Relaxed crystal structures

ZnRu2O4 (Fd-3m), relaxed in r2SCAN:
{"group": "Fd-3m", "origin": 2, "cell": {"a": 8.51}, "sites": [["Zn", "8a", 0.125, 0.125, 0.125], ["Ru", "16d", 0.5, 0.5, 0.5], ["O", "32e", 0.2575, 0.2575, 0.2575]]}

NaRuO2 (Fd-3m), relaxed in r2SCAN:
{"group": "Fd-3m", "origin": 2, "cell": {"a": 8.797}, "sites": [["Na", "16c", 0, 0, 0], ["Ru", "16d", 0.5, 0.5, 0.5], ["O", "32e", 0.2634, 0.2634, 0.2634]]}

CdRu2O4 (I41/amd), relaxed in r2SCAN:
{"group": "I4_1/amd", "origin": 2, "cell": {"a": 6.535, "c": 7.731}, "sites": [["Cd", "4a", 0, 0.75, 0.125], ["Ru", "8d", 0, 0, 0.5], ["O", "16h", 0, 0.0552, 0.2369]]}

Co2RuO4 (Imma), relaxed in r2SCAN:
{"group": "Imma", "cell": {"a": 5.87, "b": 5.511, "c": 8.659}, "sites": [["Co", "4e", 0, 0.25, 0.8796], ["Co", "4c", 0.25, 0.25, 0.25], ["Ru", "4b", 0, 0, 0.5], ["O", "8h", 0, 0.0224, 0.2616], ["O", "8i", 0.2488, 0.25, 0.0287]]}
